Relaxed surfaces of In3Pt2Rb (P4/nmm)

Miller indices refer to the conventional cell with roughly a = 4.6 Å, c = 14.1 Å. A slab's termination, or an adsorbate's site, needn't be the most stable one. Unless it was free, the lattice is the bulk crystal's, which may come from another functional.

A (001) slab (6 In, 4 Pt and 2 Rb atoms), relaxed in r2SCAN+rVV10:
12
Lattice="4.6442 0 0 0 4.6442 0 0 0 27.8084" pbc="T T F"
Rb 2.322 0 7.879
Pt 0 2.322 9.5
In 0 0 10.823
In 2.322 2.322 10.823
Pt 2.322 0 12.359
In 0 0 13.904
In 2.322 2.322 13.904
Pt 0 2.322 15.45
In 0 0 16.986
In 2.322 2.322 16.986
Pt 2.322 0 18.309
Rb 0 2.322 19.93

A (001) slab with Rb2 beyond the crystal's formula (6 In, 4 Pt and 4 Rb atoms), relaxed in r2SCAN+rVV10:
14
Lattice="4.6442 0 0 0 4.6442 0 0 0 31.8236" pbc="T T F"
Rb 0 2.322 6.169
Rb 2.322 0 9.879
Pt 0 2.322 11.511
In 0 0 12.835
In 2.322 2.322 12.835
Pt 2.322 0 14.37
In 0 0 15.912
In 2.322 2.322 15.912
Pt 0 2.322 17.453
In 0 0 18.988
In 2.322 2.322 18.988
Pt 2.322 0 20.312
Rb 0 2.322 21.944
Rb 2.322 0 25.654

A (001) slab with Rb2 beyond the crystal's formula (12 In, 8 Pt and 6 Rb atoms), relaxed in r2SCAN+rVV10:
26
Lattice="4.6442 0 0 0 9.2883 0 0 0 31.8236" pbc="T T F"
Rb 2.322 0.005 7.673
Rb 0 2.544 9.963
Rb 0 6.749 9.962
Pt 2.322 0.008 11.384
Pt 2.322 4.643 11.6
In 0 0.004 12.746
In 2.322 2.272 12.834
In 2.322 7.022 12.816
In 0 4.643 12.914
Pt 0 2.297 14.372
Pt 0 6.995 14.359
In 2.322 2.324 15.924
In 0 4.649 15.933
In 2.322 6.962 15.89
In 0 9.286 15.9
Pt 2.322 0.025 17.452
Pt 2.322 4.615 17.465
In 2.322 6.967 18.91
In 0 0.05 18.99
In 0 4.588 19.008
In 2.322 2.318 19.078
Pt 0 6.967 20.223
Pt 0 2.314 20.439
Rb 2.322 4.862 21.861
Rb 2.322 9.066 21.86
Rb 0 2.317 24.15
